Relaxed structures from a DFT study of the reaction SnH3* + H* → SnH2* + H2(g) (elimination from an adsorbed fragment; the group's H leaves with the other site's H) at neighbouring atoms of two dimers in one row (Ge-SnH3 and Ge-H) on otherwise H-covered Si(001)-2×1

They can include metastable forms and reference structures, such as a clean host or a free molecule. Learned potentials proposed many of the starting structures, and made any amorphous part.

A slab (Ge2H50Si110Sn), relaxed in r2SCAN+rVV10 with the first 64 atoms held:
163
Lattice="15.3748 0 0 0 15.3748 0 0 0 25" pbc="T T F"
H 1.922 0.789 6
H 5.766 0.789 6
H 9.609 0.789 6
H 13.453 0.789 6
H 1.922 3.055 6
H 5.766 3.055 6
H 9.609 3.055 6
H 13.453 3.055 6
H 1.922 4.633 6
H 5.766 4.633 6
H 9.609 4.633 6
H 13.453 4.633 6
H 1.922 6.899 6
H 5.766 6.899 6
H 9.609 6.899 6
H 13.453 6.899 6
H 1.922 8.476 6
H 5.766 8.476 6
H 9.609 8.476 6
H 13.453 8.476 6
H 1.922 10.742 6
H 5.766 10.742 6
H 9.609 10.742 6
H 13.453 10.742 6
H 1.922 12.32 6
H 5.766 12.32 6
H 9.609 12.32 6
H 13.453 12.32 6
H 1.922 14.586 6
H 5.766 14.586 6
H 9.609 14.586 6
H 13.453 14.586 6
Si 1.922 1.922 6.968
Si 5.766 1.922 6.968
Si 9.609 1.922 6.968
Si 13.453 1.922 6.968
Si 1.922 5.766 6.968
Si 5.766 5.766 6.968
Si 9.609 5.766 6.968
Si 13.453 5.766 6.968
Si 1.922 9.609 6.968
Si 5.766 9.609 6.968
Si 9.609 9.609 6.968
Si 13.453 9.609 6.968
Si 1.922 13.453 6.968
Si 5.766 13.453 6.968
Si 9.609 13.453 6.968
Si 13.453 13.453 6.968
Si 0 1.922 8.327
Si 3.844 1.922 8.327
Si 7.687 1.922 8.327
Si 11.531 1.922 8.327
Si 0 5.766 8.327
Si 3.844 5.766 8.327
Si 7.687 5.766 8.327
Si 11.531 5.766 8.327
Si 0 9.609 8.327
Si 3.844 9.609 8.327
Si 7.687 9.609 8.327
Si 11.531 9.609 8.327
Si 0 13.453 8.327
Si 3.844 13.453 8.327
Si 7.687 13.453 8.327
Si 11.531 13.453 8.327
Si 3.875 0 9.683
Si 7.655 0 9.684
Si 11.565 0 9.683
Si 15.342 0 9.684
Si 3.876 3.843 9.683
Si 7.655 3.844 9.684
Si 11.565 3.843 9.682
Si 15.343 3.843 9.683
Si 3.876 7.687 9.684
Si 7.655 7.688 9.685
Si 11.562 7.687 9.685
Si 15.342 7.687 9.684
Si 3.877 11.531 9.685
Si 7.655 11.531 9.685
Si 11.563 11.532 9.684
Si 15.342 11.532 9.683
Si 1.922 0 10.958
Si 9.612 0 10.957
Si 1.922 3.844 10.958
Si 9.612 3.843 10.956
Si 1.921 7.687 10.959
Si 9.608 7.688 10.963
Si 1.922 11.531 10.958
Si 9.609 11.532 10.961
Si 5.764 0.001 11.123
Si 13.453 0.001 11.125
Si 5.764 3.843 11.125
Si 13.454 3.841 11.123
Si 5.765 7.686 11.127
Si 13.452 7.687 11.125
Si 5.766 11.531 11.128
Si 13.452 11.534 11.123
Si 1.921 1.922 12.274
Si 9.61 1.922 12.272
Si 1.921 5.765 12.274
Si 9.609 5.763 12.274
Si 1.921 9.609 12.274
Si 9.607 9.61 12.28
Si 1.921 13.453 12.274
Si 9.608 13.455 12.277
Si 5.763 1.922 12.526
Si 13.452 1.922 12.527
Si 5.762 5.764 12.529
Si 13.452 5.762 12.523
Si 5.76 9.607 12.529
Si 13.452 9.611 12.522
Si 5.762 13.456 12.527
Si 13.452 13.455 12.526
Si 0.108 1.922 13.767
Si 3.733 1.922 13.768
Si 7.796 1.922 13.762
Si 11.421 1.923 13.768
Si 7.795 5.741 13.76
Si 0.106 5.763 13.765
Si 3.732 5.766 13.771
Si 11.424 5.759 13.766
Si 0.106 9.611 13.764
Si 3.73 9.608 13.771
Si 7.791 9.607 13.761
Si 11.426 9.613 13.768
Si 0.108 13.454 13.767
Si 3.732 13.454 13.768
Si 7.792 13.48 13.762
Si 11.423 13.456 13.77
Si 0.716 0 14.987
Si 3.124 0.001 14.988
Si 8.403 0.012 14.988
Si 10.811 0.003 14.989
Si 0.716 3.844 14.987
Si 3.124 3.843 14.989
Si 8.401 3.833 14.986
Si 10.81 3.842 14.99
Si 0.708 7.687 14.982
Si 3.114 7.687 14.988
Ge 8.396 7.676 15.039
Si 10.846 7.685 14.985
Si 0.715 11.531 14.986
Si 3.123 11.532 14.988
Ge 8.396 11.542 15.023
Si 10.843 11.534 14.997
H 0.18 0 16.38
H 3.659 0.001 16.382
H 7.863 0.009 16.38
H 11.347 0.005 16.383
H 0.178 3.844 16.38
H 3.659 3.843 16.383
H 7.859 3.833 16.378
H 11.344 3.844 16.384
H 0.172 7.687 16.376
H 3.634 7.688 16.386
H 11.387 7.683 16.377
H 0.178 11.53 16.38
H 3.658 11.533 16.382
H 11.389 11.534 16.386
H 7.839 11.541 16.454
Sn 7.569 7.663 17.507
H 5.86 7.695 17.58
H 8.13 6.252 18.295
H 8.186 9.029 18.333

A slab (Ge2H48Si110Sn, net moment 2 μB), relaxed in r2SCAN+rVV10 with the first 64 atoms held:
161
Lattice="15.3748 0 0 0 15.3748 0 0 0 25" pbc="T T F"
H 1.922 0.789 6
H 5.766 0.789 6
H 9.609 0.789 6
H 13.453 0.789 6
H 1.922 3.055 6
H 5.766 3.055 6
H 9.609 3.055 6
H 13.453 3.055 6
H 1.922 4.633 6
H 5.766 4.633 6
H 9.609 4.633 6
H 13.453 4.633 6
H 1.922 6.899 6
H 5.766 6.899 6
H 9.609 6.899 6
H 13.453 6.899 6
H 1.922 8.476 6
H 5.766 8.476 6
H 9.609 8.476 6
H 13.453 8.476 6
H 1.922 10.742 6
H 5.766 10.742 6
H 9.609 10.742 6
H 13.453 10.742 6
H 1.922 12.32 6
H 5.766 12.32 6
H 9.609 12.32 6
H 13.453 12.32 6
H 1.922 14.586 6
H 5.766 14.586 6
H 9.609 14.586 6
H 13.453 14.586 6
Si 1.922 1.922 6.968
Si 5.766 1.922 6.968
Si 9.609 1.922 6.968
Si 13.453 1.922 6.968
Si 1.922 5.766 6.968
Si 5.766 5.766 6.968
Si 9.609 5.766 6.968
Si 13.453 5.766 6.968
Si 1.922 9.609 6.968
Si 5.766 9.609 6.968
Si 9.609 9.609 6.968
Si 13.453 9.609 6.968
Si 1.922 13.453 6.968
Si 5.766 13.453 6.968
Si 9.609 13.453 6.968
Si 13.453 13.453 6.968
Si 0 1.922 8.327
Si 3.844 1.922 8.327
Si 7.687 1.922 8.327
Si 11.531 1.922 8.327
Si 0 5.766 8.327
Si 3.844 5.766 8.327
Si 7.687 5.766 8.327
Si 11.531 5.766 8.327
Si 0 9.609 8.327
Si 3.844 9.609 8.327
Si 7.687 9.609 8.327
Si 11.531 9.609 8.327
Si 0 13.453 8.327
Si 3.844 13.453 8.327
Si 7.687 13.453 8.327
Si 11.531 13.453 8.327
Si 3.875 0.001 9.682
Si 7.656 -0.001 9.686
Si 11.565 0 9.684
Si 15.342 0.001 9.683
Si 3.875 3.843 9.682
Si 7.656 3.844 9.684
Si 11.567 3.842 9.681
Si 15.343 3.844 9.684
Si 3.875 7.686 9.682
Si 7.657 7.688 9.685
Si 11.565 7.688 9.684
Si 15.342 7.687 9.684
Si 3.875 11.532 9.683
Si 7.655 11.531 9.686
Si 11.561 11.532 9.687
Si 15.34 11.531 9.685
Si 1.921 0 10.958
Si 1.922 3.844 10.959
Si 9.614 3.841 10.954
Si 1.922 7.687 10.959
Si 9.611 7.69 10.962
Si 1.92 11.531 10.959
Si 9.607 11.533 10.966
Si 9.612 15.373 10.961
Si 5.763 0.003 11.122
Si 13.454 0.002 11.124
Si 5.764 3.842 11.122
Si 13.454 3.843 11.126
Si 5.763 7.685 11.121
Si 13.454 7.686 11.125
Si 5.763 11.535 11.124
Si 13.451 11.531 11.128
Si 1.921 1.922 12.274
Si 9.61 1.922 12.272
Si 1.923 5.766 12.276
Si 9.615 5.763 12.268
Si 1.92 9.609 12.276
Si 9.613 9.613 12.286
Si 1.92 13.453 12.274
Si 9.61 13.45 12.286
Si 5.764 1.922 12.526
Si 13.452 1.922 12.528
Si 5.761 5.762 12.522
Si 13.453 5.764 12.528
Si 5.752 9.609 12.518
Si 13.453 9.605 12.528
Si 5.758 13.458 12.524
Si 13.453 13.457 12.527
Si 7.797 5.738 13.742
Si 7.775 9.607 13.747
Si 0.109 1.922 13.768
Si 3.734 1.922 13.768
Si 7.795 1.924 13.763
Si 11.42 1.921 13.768
Si 0.11 5.765 13.769
Si 3.735 5.765 13.77
Si 11.421 5.76 13.77
Si 0.108 9.609 13.769
Si 3.732 9.609 13.771
Si 11.428 9.607 13.78
Si 0.108 13.454 13.767
Si 3.731 13.454 13.768
Si 7.78 13.482 13.765
Si 11.428 13.456 13.774
Si 0.717 0 14.988
Si 3.125 0 14.988
Si 8.401 0.013 14.988
Si 10.81 0.003 14.991
Si 0.719 3.843 14.988
Si 3.127 3.843 14.989
Si 8.4 3.839 14.982
Si 10.809 3.84 14.989
Si 0.717 7.687 14.988
Si 3.125 7.686 14.989
Ge 8.379 7.672 15.022
Si 10.84 7.68 15.002
Si 0.717 11.531 14.987
Si 3.126 11.532 14.99
Ge 8.399 11.537 15.01
Si 10.853 11.533 14.999
H 0.181 0 16.381
H 3.661 0 16.381
H 7.863 0.014 16.38
H 11.344 0.008 16.385
H 0.183 3.843 16.382
H 3.665 3.845 16.382
H 11.342 3.841 16.384
H 7.856 3.856 16.373
H 0.181 7.686 16.382
H 3.662 7.686 16.384
H 11.375 7.675 16.394
H 0.181 11.531 16.38
H 3.661 11.532 16.383
H 11.396 11.533 16.389
Sn 7.167 7.753 17.339
H 6.443 9.311 17.544
H 8.223 7.511 18.683

A slab (Ge2H48Si110Sn), relaxed in r2SCAN+rVV10 with the first 64 atoms held:
161
Lattice="15.3748 0 0 0 15.3748 0 0 0 25" pbc="T T F"
H 1.922 0.789 6
H 5.766 0.789 6
H 9.609 0.789 6
H 13.453 0.789 6
H 1.922 3.055 6
H 5.766 3.055 6
H 9.609 3.055 6
H 13.453 3.055 6
H 1.922 4.633 6
H 5.766 4.633 6
H 9.609 4.633 6
H 13.453 4.633 6
H 1.922 6.899 6
H 5.766 6.899 6
H 9.609 6.899 6
H 13.453 6.899 6
H 1.922 8.476 6
H 5.766 8.476 6
H 9.609 8.476 6
H 13.453 8.476 6
H 1.922 10.742 6
H 5.766 10.742 6
H 9.609 10.742 6
H 13.453 10.742 6
H 1.922 12.32 6
H 5.766 12.32 6
H 9.609 12.32 6
H 13.453 12.32 6
H 1.922 14.586 6
H 5.766 14.586 6
H 9.609 14.586 6
H 13.453 14.586 6
Si 1.922 1.922 6.968
Si 5.766 1.922 6.968
Si 9.609 1.922 6.968
Si 13.453 1.922 6.968
Si 1.922 5.766 6.968
Si 5.766 5.766 6.968
Si 9.609 5.766 6.968
Si 13.453 5.766 6.968
Si 1.922 9.609 6.968
Si 5.766 9.609 6.968
Si 9.609 9.609 6.968
Si 13.453 9.609 6.968
Si 1.922 13.453 6.968
Si 5.766 13.453 6.968
Si 9.609 13.453 6.968
Si 13.453 13.453 6.968
Si 0 1.922 8.327
Si 3.844 1.922 8.327
Si 7.687 1.922 8.327
Si 11.531 1.922 8.327
Si 0 5.766 8.327
Si 3.844 5.766 8.327
Si 7.687 5.766 8.327
Si 11.531 5.766 8.327
Si 0 9.609 8.327
Si 3.844 9.609 8.327
Si 7.687 9.609 8.327
Si 11.531 9.609 8.327
Si 0 13.453 8.327
Si 3.844 13.453 8.327
Si 7.687 13.453 8.327
Si 11.531 13.453 8.327
Si 15.336 0 9.686
Si 3.876 3.846 9.689
Si 7.653 3.846 9.691
Si 11.549 3.849 9.696
Si 15.335 3.844 9.686
Si 3.874 7.682 9.678
Si 7.656 7.684 9.679
Si 11.58 7.675 9.671
Si 15.348 7.686 9.683
Si 3.874 11.537 9.678
Si 7.656 11.534 9.679
Si 11.58 11.543 9.671
Si 15.347 11.533 9.683
Si 3.876 15.373 9.689
Si 7.653 15.373 9.691
Si 11.55 15.37 9.696
Si 9.627 7.656 10.927
Si 9.627 11.562 10.927
Si 1.917 0.001 10.959
Si 1.917 3.843 10.958
Si 9.594 3.858 10.989
Si 1.926 7.687 10.959
Si 1.926 11.531 10.959
Si 9.594 15.36 10.989
Si 13.444 -0.001 11.131
Si 5.767 3.847 11.137
Si 13.444 3.845 11.131
Si 5.761 7.674 11.112
Si 13.461 7.682 11.122
Si 5.761 11.544 11.112
Si 13.46 11.537 11.122
Si 5.767 15.371 11.137
Si 9.696 9.609 12.155
Si 1.916 1.922 12.275
Si 9.6 1.922 12.286
Si 1.913 5.765 12.274
Si 9.577 5.788 12.326
Si 1.942 9.609 12.276
Si 9.577 13.43 12.325
Si 1.913 13.453 12.275
Si 5.76 1.922 12.534
Si 13.443 1.922 12.533
Si 5.762 5.771 12.548
Si 13.441 5.768 12.536
Si 5.759 9.609 12.474
Si 13.478 9.609 12.509
Si 5.762 13.447 12.548
Si 13.441 13.451 12.536
Si 7.861 9.609 13.529
Si 11.445 9.609 13.722
Si 0.102 1.922 13.769
Si 3.727 1.922 13.771
Si 7.788 1.922 13.778
Si 11.412 1.922 13.779
Si 0.102 5.767 13.771
Si 3.724 5.765 13.768
Si 11.41 5.774 13.792
Si 0.124 9.609 13.76
Si 3.758 9.609 13.773
Si 11.41 13.444 13.792
Si 0.102 13.451 13.771
Si 3.724 13.454 13.768
Si 7.762 5.782 13.852
Si 7.762 13.436 13.852
Si 0.711 0 14.989
Si 3.119 0 14.99
Si 8.393 0.01 15.017
Si 10.803 -0.001 15.003
Si 0.71 3.844 14.989
Si 3.118 3.844 14.99
Si 8.393 3.834 15.017
Si 10.803 3.845 15.003
Si 0.721 7.69 14.986
Si 3.13 7.688 14.988
Si 10.832 7.725 14.98
Ge 8.381 7.817 15.033
Ge 8.381 11.401 15.032
Si 0.721 11.528 14.986
Si 3.13 11.53 14.988
Si 10.832 11.494 14.979
H 0.175 0 16.383
H 3.654 0 16.384
H 7.871 0.043 16.416
H 11.341 0.006 16.396
H 0.174 3.844 16.383
H 3.655 3.845 16.384
H 7.871 3.8 16.416
H 11.342 3.838 16.396
H 0.186 7.698 16.38
H 3.661 7.68 16.384
H 11.387 7.763 16.365
H 0.185 11.52 16.38
H 3.662 11.539 16.384
H 11.387 11.456 16.365
Sn 7.559 9.611 16.86
H 5.839 9.612 16.965
H 8.197 9.611 18.461
